Relaxed structures: Ni(111) on MoN(10−11) (δ-MoN structure)

The metal film is strained to fit the substrate, and the learned potential PET-MAD placed it. DFT then relaxed the substrate's upper half and the film's two nearest planes, with the rest of the film rigid.

The strained film alone (96 Ni atoms), relaxed in r2SCAN+rVV10:
96
Lattice="-10.0684 5.3475 0 -3.948 -10.6949 0 0 0 28.6882" pbc="T T F"
Ni -4.618 -8.997 17.703
Ni -6.551 -7.437 17.703
Ni -10.82 -6.768 17.703
Ni -4.215 -6.546 17.703
Ni -8.484 -5.877 17.703
Ni -12.753 -5.209 17.703
Ni -6.148 -4.986 17.703
Ni -10.417 -4.317 17.703
Ni -3.812 -4.095 17.703
Ni -8.081 -3.426 17.703
Ni -1.476 -3.203 17.703
Ni -12.35 -2.758 17.703
Ni -5.745 -2.535 17.703
Ni -10.014 -1.866 17.703
Ni -3.409 -1.644 17.703
Ni -7.678 -0.975 17.703
Ni -1.073 -0.753 17.703
Ni -11.947 -0.307 17.703
Ni -5.342 -0.084 17.703
Ni -9.611 0.584 17.703
Ni -3.006 0.807 17.703
Ni -7.275 1.476 17.703
Ni -4.939 2.367 17.703
Ni -9.208 3.035 17.703
Ni -4.105 -10.341 19.666
Ni -6.038 -8.781 19.666
Ni -3.702 -7.89 19.666
Ni -7.971 -7.221 19.666
Ni -5.635 -6.33 19.666
Ni -9.904 -5.662 19.666
Ni -3.299 -5.439 19.666
Ni -7.568 -4.771 19.666
Ni -11.837 -4.102 19.666
Ni -5.232 -3.879 19.666
Ni -9.501 -3.211 19.666
Ni -2.896 -2.988 19.666
Ni -7.165 -2.32 19.666
Ni -11.434 -1.651 19.666
Ni -4.829 -1.428 19.666
Ni -9.098 -0.76 19.666
Ni -2.493 -0.537 19.666
Ni -6.762 0.131 19.666
Ni -11.031 0.8 19.666
Ni -4.426 1.023 19.666
Ni -8.695 1.691 19.666
Ni -6.359 2.582 19.666
Ni -10.628 3.251 19.666
Ni -8.292 4.142 19.666
Ni -7.458 -8.569 21.641
Ni -5.122 -7.677 21.641
Ni -9.391 -7.009 21.641
Ni -2.786 -6.786 21.641
Ni -7.055 -6.118 21.641
Ni -11.324 -5.449 21.641
Ni -4.719 -5.226 21.641
Ni -8.988 -4.558 21.641
Ni -2.383 -4.335 21.641
Ni -13.257 -3.889 21.641
Ni -6.652 -3.667 21.641
Ni -10.921 -2.998 21.641
Ni -4.316 -2.775 21.641
Ni -8.585 -2.107 21.641
Ni -1.98 -1.884 21.641
Ni -6.249 -1.216 21.641
Ni -10.518 -0.547 21.641
Ni -3.913 -0.325 21.641
Ni -8.182 0.344 21.641
Ni -1.577 0.567 21.641
Ni -5.846 1.235 21.641
Ni -10.115 1.904 21.641
Ni -7.779 2.795 21.641
Ni -9.712 4.355 21.641
Ni -4.612 -9.014 23.643
Ni -6.545 -7.454 23.643
Ni -10.814 -6.786 23.643
Ni -4.209 -6.563 23.643
Ni -8.478 -5.895 23.643
Ni -12.747 -5.226 23.643
Ni -6.142 -5.004 23.643
Ni -10.411 -4.335 23.643
Ni -3.806 -4.112 23.643
Ni -8.075 -3.444 23.643
Ni -1.47 -3.221 23.643
Ni -12.344 -2.775 23.643
Ni -5.739 -2.553 23.643
Ni -10.008 -1.884 23.643
Ni -3.403 -1.661 23.643
Ni -7.672 -0.993 23.643
Ni -1.067 -0.77 23.643
Ni -11.941 -0.324 23.643
Ni -5.336 -0.102 23.643
Ni -9.605 0.567 23.643
Ni -3 0.79 23.643
Ni -7.269 1.458 23.643
Ni -4.933 2.349 23.643
Ni -9.202 3.018 23.643

The substrate's slab alone (72 Mo and 72 N atoms), relaxed in r2SCAN+rVV10:
144
Lattice="-10.0684 5.3475 0 -3.948 -10.6949 0 0 0 28.6882" pbc="T T F"
N -8.979 -6.489 5.5
N -10.013 -3.821 5.521
N -1.985 -3.822 5.521
N -11.019 -1.142 5.5
N -2.991 -1.142 5.5
N -4.025 1.526 5.521
Mo -5.889 -8.374 5.948
Mo -7.929 -3.026 5.948
Mo -9.969 2.321 5.948
N -3.917 -7.619 6.035
Mo -10.819 -5.67 5.96
Mo -6.925 -5.705 5.964
Mo -2.791 -5.67 5.96
N -12.954 -4.945 6.04
N -4.926 -4.945 6.04
Mo -11.844 -2.978 5.959
Mo -3.816 -2.978 5.959
N -5.957 -2.271 6.035
Mo -8.965 -0.358 5.964
Mo -0.937 -0.358 5.964
Mo -4.831 -0.323 5.96
N -6.966 0.403 6.04
Mo -5.856 2.369 5.959
N -7.997 3.076 6.035
N -6.948 -7.266 7.401
N -7.985 -4.558 7.403
N -8.989 -1.918 7.401
N -0.96 -1.918 7.401
N -10.025 0.79 7.403
N -1.997 0.79 7.403
Mo -3.949 -9.185 7.502
Mo -4.981 -6.474 7.509
Mo -5.989 -3.837 7.502
Mo -7.021 -1.127 7.509
Mo -8.029 1.51 7.502
Mo -9.062 4.221 7.509
Mo -9.021 -6.511 7.582
Mo -10.037 -3.823 7.6
Mo -2.009 -3.823 7.6
Mo -11.061 -1.164 7.582
Mo -3.033 -1.164 7.582
Mo -4.049 1.525 7.6
N -10.971 -5.715 8.037
N -2.943 -5.715 8.037
N -11.995 -3.05 8.037
N -3.966 -3.05 8.037
N -4.983 -0.368 8.037
N -6.006 2.297 8.037
N -4.725 -7.934 9.15
N -6.765 -2.587 9.15
N -8.805 2.761 9.15
N -13.87 -5.287 9.165
N -5.841 -5.287 9.165
N -7.881 0.061 9.165
Mo -6.732 -7.289 9.602
Mo -11.807 -4.519 9.644
Mo -3.779 -4.519 9.644
Mo -7.836 -4.395 9.602
Mo -8.772 -1.941 9.602
Mo -0.744 -1.941 9.602
Mo -5.819 0.829 9.644
Mo -9.876 0.952 9.602
Mo -1.848 0.952 9.602
Mo -2.718 -7.163 9.653
Mo -4.758 -1.815 9.653
Mo -6.798 3.532 9.653
N -8.724 -6.391 9.768
N -10.764 -1.044 9.768
N -2.736 -1.044 9.768
N -9.87 -3.765 9.885
N -1.842 -3.766 9.885
N -3.882 1.582 9.885
N -11.898 -6.086 11.13
N -3.87 -6.086 11.13
N -12.875 -3.374 11.137
N -4.847 -3.374 11.137
N -5.91 -0.738 11.13
N -6.887 1.973 11.137
Mo -4.841 -8.051 11.313
Mo -8.877 -7.899 11.313
Mo -9.859 -5.375 11.307
Mo -13.95 -5.259 11.296
Mo -5.921 -5.259 11.295
Mo -6.881 -2.704 11.313
Mo -10.917 -2.551 11.313
Mo -2.889 -2.551 11.313
Mo -11.899 -0.027 11.307
Mo -3.871 -0.027 11.307
Mo -7.961 0.088 11.296
Mo -8.921 2.644 11.313
N -6.808 -7.204 11.765
N -7.893 -4.543 11.779
N -8.848 -1.856 11.765
N -0.82 -1.856 11.766
N -9.933 0.804 11.779
N -1.905 0.805 11.779
N -9.7 -6.77 12.94
N -10.686 -4.079 12.878
N -2.657 -4.08 12.877
N -11.74 -1.422 12.94
N -3.712 -1.423 12.94
N -4.698 1.269 12.878
Mo -11.668 -5.932 13.348
Mo -3.639 -5.931 13.348
Mo -5.679 -0.584 13.348
Mo -7.65 -6.002 13.434
Mo -12.651 -3.356 13.352
Mo -4.622 -3.355 13.352
Mo -9.691 -0.655 13.434
Mo -1.663 -0.654 13.435
Mo -6.662 1.992 13.352
Mo -6.631 -8.654 13.45
N -4.637 -7.914 13.527
N -13.719 -5.228 13.514
N -5.69 -5.228 13.514
Mo -8.671 -3.307 13.451
N -6.677 -2.566 13.525
N -7.731 0.12 13.514
Mo -10.711 2.04 13.451
N -8.717 2.781 13.527
N -7.699 -7.534 14.908
N -8.714 -4.867 14.898
N -9.739 -2.188 14.904
N -1.712 -2.187 14.903
N -10.753 0.479 14.903
N -2.726 0.479 14.898
Mo -4.695 -9.441 14.999
Mo -9.835 -6.82 14.983
Mo -5.699 -6.79 14.988
Mo -10.859 -4.153 14.985
Mo -2.828 -4.156 14.986
Mo -6.732 -4.094 14.999
Mo -11.875 -1.473 14.984
Mo -3.849 -1.476 14.984
Mo -7.737 -1.442 14.987
Mo -4.87 1.198 14.985
Mo -8.774 1.253 14.999
Mo -9.78 3.905 14.987
N -11.677 -5.991 15.43
N -3.651 -5.991 15.432
N -12.691 -3.323 15.434
N -4.67 -3.324 15.434
N -5.693 -0.646 15.43
N -6.705 2.023 15.435
